Relaxed structures: P63/mmc Mg(0001) on Pm-3m ScPt3(111)

13 cells of Mg(0001) on 4 of ScPt3(111), with [2-750] along [10-1]; the film is strained by −0.8% and −0.8% in the plane and +0.5% along its normal. The learned potential PET-MAD placed the film on the substrate, for up to three pairs of terminations. DFT then relaxed up to 6 Å on each side of the interface, with the rest of the substrate held and the rest of the film rigid, and the same atoms of each slab alone.

The interface (Mg65Pt72Sc24), relaxed in r2SCAN+rVV10:
161
Lattice="11.2386 0 0 -5.6193 9.7329 0 0 0 38.4" pbc="T T F"
Sc 2.806 1.625 7.099
Sc 8.425 1.625 7.099
Pt -0.002 1.657 7.129
Pt 5.617 1.657 7.129
Pt -1.38 4.043 7.128
Pt 1.377 4.044 7.128
Pt 4.24 4.043 7.128
Pt 6.996 4.044 7.128
Pt -2.812 6.524 7.129
Sc -0.004 6.492 7.099
Pt 2.807 6.524 7.129
Sc 5.616 6.492 7.099
Pt -4.189 8.909 7.128
Pt -1.433 8.911 7.128
Pt 1.43 8.909 7.128
Pt 4.186 8.911 7.128
Pt 1.407 0.816 9.409
Pt 4.212 0.815 9.408
Pt 7.026 0.816 9.409
Pt 9.831 0.815 9.408
Sc -0.001 3.246 9.37
Pt 2.809 3.245 9.407
Sc 5.618 3.246 9.37
Pt 8.428 3.245 9.407
Pt -1.403 5.683 9.409
Pt 1.402 5.682 9.408
Pt 4.216 5.683 9.409
Pt 7.021 5.682 9.408
Sc -2.811 8.113 9.37
Pt -0.001 8.111 9.407
Sc 2.808 8.113 9.37
Pt 5.619 8.111 9.407
Sc 0 0 11.68
Pt 2.81 0 11.68
Sc 5.619 0 11.68
Pt 8.429 0 11.68
Pt -1.405 2.433 11.68
Pt 1.405 2.433 11.68
Pt 4.215 2.433 11.68
Pt 7.024 2.433 11.68
Sc -2.81 4.866 11.68
Pt 0 4.866 11.68
Sc 2.81 4.866 11.68
Pt 5.619 4.866 11.68
Pt -4.214 7.3 11.68
Pt -1.405 7.3 11.68
Pt 1.405 7.3 11.68
Pt 4.215 7.3 11.68
Pt 0 1.622 13.974
Sc 2.81 1.622 13.974
Pt 5.619 1.622 13.974
Sc 8.429 1.622 13.974
Pt -1.405 4.055 13.974
Pt 1.405 4.055 13.974
Pt 4.215 4.055 13.974
Pt 7.024 4.055 13.974
Pt -2.81 6.489 13.974
Sc 0 6.489 13.974
Pt 2.81 6.489 13.974
Sc 5.619 6.489 13.974
Pt -4.215 8.922 13.974
Pt -1.405 8.922 13.974
Pt 1.405 8.922 13.974
Pt 4.215 8.922 13.974
Pt 2.787 3.223 16.234
Pt 1.399 5.709 16.234
Pt 4.245 5.665 16.234
Pt 1.413 0.82 16.261
Pt 4.182 0.797 16.257
Pt 7.05 0.809 16.274
Pt 9.82 0.832 16.274
Sc 5.616 3.204 16.325
Pt 8.417 3.22 16.273
Sc -0.028 3.267 16.326
Pt -1.398 5.711 16.258
Pt 7.013 5.679 16.26
Pt 0.005 8.099 16.262
Sc 2.846 8.121 16.325
Pt 5.647 8.087 16.255
Sc -2.808 8.108 16.378
Sc -2.794 4.867 18.349
Sc 2.809 4.866 18.335
Sc 5.607 0.012 18.35
Sc 5.615 9.716 18.351
Pt 4.094 2.386 18.599
Pt 1.327 2.476 18.611
Pt 5.622 4.772 18.612
Pt 0.022 4.991 18.601
Pt 4.315 7.219 18.595
Pt 1.485 7.343 18.616
Pt 8.498 0.02 18.749
Pt 9.784 2.477 18.748
Pt 2.727 0.018 18.765
Pt 7.01 2.362 18.755
Pt 7.047 7.212 18.767
Pt -1.339 7.361 18.769
Mg 2.404 1.806 20.83
Mg 5.26 2.966 20.76
Mg -0.044 3.687 20.76
Mg 5.658 6.044 20.828
Mg 0.364 6.739 20.833
Mg 3.235 7.926 20.763
Mg -2.565 6.404 20.946
Mg 7.087 0.531 20.953
Mg 10.055 0.994 20.956
Mg 8.169 3.325 20.95
Mg -4.413 8.749 20.953
Mg -1.457 9.171 20.95
Mg 2.81 4.865 21.248
Mg 5.399 0.915 23.485
Mg 0.274 2.319 23.498
Mg 6.312 3.937 23.496
Mg -1.887 4.614 23.48
Mg 1.893 8.349 23.5
Mg 4.957 9.072 23.476
Mg 2.408 0.122 23.562
Mg 8.442 1.622 23.581
Mg 3.288 3.105 23.582
Mg 1.064 5.341 23.585
Mg 4.113 6.155 23.585
Mg 7.143 6.884 23.564
Mg -1.087 7.604 23.565
Mg 7.137 0.367 26.119
Mg 10.163 1.115 26.119
Mg 1.95 1.864 26.119
Mg 4.976 2.613 26.119
Mg 8.002 3.361 26.119
Mg -0.211 4.11 26.119
Mg 2.815 4.859 26.119
Mg 5.841 5.607 26.119
Mg -2.372 6.356 26.119
Mg 0.654 7.105 26.119
Mg 3.679 7.853 26.119
Mg -4.533 8.602 26.119
Mg -1.508 9.351 26.119
Mg 2.383 0.115 28.725
Mg 5.409 0.864 28.725
Mg 8.434 1.612 28.725
Mg 0.222 2.361 28.725
Mg 3.247 3.11 28.725
Mg 6.273 3.858 28.725
Mg -1.94 4.607 28.725
Mg 1.086 5.356 28.725
Mg 4.112 6.104 28.725
Mg 7.138 6.853 28.725
Mg -1.075 7.602 28.725
Mg 1.951 8.351 28.725
Mg 4.976 9.099 28.725
Mg 7.137 0.366 31.352
Mg 10.163 1.115 31.352
Mg 1.95 1.863 31.352
Mg 4.976 2.612 31.352
Mg 8.002 3.361 31.352
Mg -0.211 4.109 31.352
Mg 2.815 4.858 31.352
Mg 5.84 5.607 31.352
Mg -2.372 6.355 31.352
Mg 0.654 7.104 31.352
Mg 3.679 7.853 31.352
Mg -4.534 8.601 31.352
Mg -1.508 9.35 31.352

The strained slab of P63/mmc Mg(0001) alone (Mg65), relaxed in r2SCAN+rVV10:
65
Lattice="11.2386 0 0 -5.6193 9.7329 0 0 0 24" pbc="T T F"
Mg 7.142 0.365 6.77
Mg 10.168 1.115 6.77
Mg 1.956 1.863 6.77
Mg 4.981 2.613 6.771
Mg 8.006 3.361 6.77
Mg -0.207 4.11 6.77
Mg 2.819 4.858 6.771
Mg 5.845 5.607 6.769
Mg -2.369 6.355 6.774
Mg 0.657 7.104 6.771
Mg 3.686 7.853 6.772
Mg -4.53 8.601 6.773
Mg -1.502 9.351 6.768
Mg 2.389 0.114 9.396
Mg 5.413 0.867 9.398
Mg 8.44 1.613 9.398
Mg 0.227 2.362 9.396
Mg 3.252 3.111 9.398
Mg 6.278 3.859 9.397
Mg -1.933 4.61 9.399
Mg 1.091 5.358 9.398
Mg 4.116 6.106 9.397
Mg 7.14 6.853 9.398
Mg -1.071 7.607 9.399
Mg 1.955 8.351 9.398
Mg 4.981 9.101 9.399
Mg 7.142 0.365 11.999
Mg 10.168 1.114 11.999
Mg 1.955 1.862 11.999
Mg 4.981 2.611 11.999
Mg 8.007 3.36 11.999
Mg -0.206 4.108 11.999
Mg 2.82 4.857 11.999
Mg 5.846 5.606 11.999
Mg -2.367 6.354 11.999
Mg 0.659 7.103 11.999
Mg 3.684 7.852 11.999
Mg -4.528 8.6 11.999
Mg -1.503 9.349 11.999
Mg 2.388 0.113 14.605
Mg 5.414 0.862 14.605
Mg 8.439 1.611 14.605
Mg 0.227 2.359 14.605
Mg 3.252 3.108 14.605
Mg 6.278 3.857 14.605
Mg -1.935 4.605 14.605
Mg 1.091 5.354 14.605
Mg 4.117 6.103 14.605
Mg 7.143 6.851 14.605
Mg -1.07 7.6 14.605
Mg 1.956 8.349 14.605
Mg 4.981 9.097 14.605
Mg 7.142 0.364 17.232
Mg 10.168 1.113 17.232
Mg 1.955 1.861 17.232
Mg 4.981 2.61 17.232
Mg 8.007 3.359 17.232
Mg -0.206 4.107 17.232
Mg 2.82 4.856 17.232
Mg 5.845 5.605 17.232
Mg -2.367 6.354 17.232
Mg 0.658 7.102 17.232
Mg 3.684 7.851 17.232
Mg -4.529 8.6 17.232
Mg -1.503 9.348 17.232
